Relaxed surfaces of TaC (Fm-3m)

Miller indices refer to the conventional cell with roughly a = 4.5 Å. A slab's termination, or an adsorbate's site, needn't be the most stable one. Unless it was free, the lattice is the bulk crystal's, which may come from another functional.

A (100) slab (4 C and 4 Ta atoms), relaxed in RPBE:
8
Lattice="3.1784 0 0 0 3.1784 0 0 0 21.6425" pbc="T T F"
C 1.589 1.589 7.392
Ta 0 0 7.593
C 0 0 9.65
Ta 1.589 1.589 9.775
Ta 0 0 11.868
C 1.589 1.589 11.992
Ta 1.589 1.589 14.049
C 0 0 14.251

A (100) slab with CO added as an adsorbate (17 C, 1 O and 16 Ta atoms), relaxed in RPBE with the first 16 atoms held:
34
Lattice="6.3569 0 0 0 6.3569 0 0 0 21.6425" pbc="T T F"
C 1.589 1.589 6.142
C 4.768 1.589 6.142
C 1.589 4.768 6.142
C 4.768 4.768 6.142
Ta 0 0 6.343
Ta 3.178 0 6.343
Ta 0 3.178 6.343
Ta 3.178 3.178 6.343
C 0 0 8.4
C 3.178 0 8.4
C 0 3.178 8.4
C 3.178 3.178 8.4
Ta 1.589 1.589 8.525
Ta 4.768 1.589 8.525
Ta 1.589 4.768 8.525
Ta 4.768 4.768 8.525
Ta 0.043 0.043 10.638
Ta 3.135 0.043 10.639
Ta 0.043 3.136 10.638
Ta 3.135 3.135 10.639
C 1.589 1.589 10.702
C 4.768 1.589 10.745
C 1.589 4.768 10.745
C 4.767 4.768 10.731
Ta 4.77 1.589 12.799
Ta 1.587 4.769 12.799
Ta 4.768 4.768 12.781
Ta 1.59 1.591 12.915
C 3.19 3.191 12.994
C 6.346 3.19 12.993
C 3.19 6.346 12.994
C 6.346 6.347 12.993
C 1.59 1.596 15.125
O 1.591 1.601 16.279

A (100) slab with CO added as an adsorbate (17 C, 1 O and 16 Ta atoms), relaxed in RPBE with the first 16 atoms held:
34
Lattice="6.3569 0 0 0 6.3569 0 0 0 21.6425" pbc="T T F"
C 1.589 1.589 6.142
C 4.768 1.589 6.142
C 1.589 4.768 6.142
C 4.768 4.768 6.142
Ta 0 0 6.343
Ta 3.178 0 6.343
Ta 0 3.178 6.343
Ta 3.178 3.178 6.343
C 0 0 8.4
C 3.178 0 8.4
C 0 3.178 8.4
C 3.178 3.178 8.4
Ta 1.589 1.589 8.525
Ta 4.768 1.589 8.525
Ta 1.589 4.768 8.525
Ta 4.768 4.768 8.525
Ta 0.001 0 10.547
Ta 3.178 0 10.644
Ta 0 3.178 10.644
Ta 3.178 3.178 10.628
C 1.586 1.586 10.751
C 4.771 1.586 10.752
C 1.586 4.771 10.751
C 4.771 4.771 10.752
Ta 1.628 1.629 12.824
Ta 4.727 1.629 12.825
Ta 1.628 4.728 12.824
Ta 4.727 4.728 12.825
C 3.178 0 13.02
C 3.177 3.178 12.987
C 6.356 3.178 13.02
C 0 0 13.749
C 6.356 0 15.083
O 6.354 0 16.264
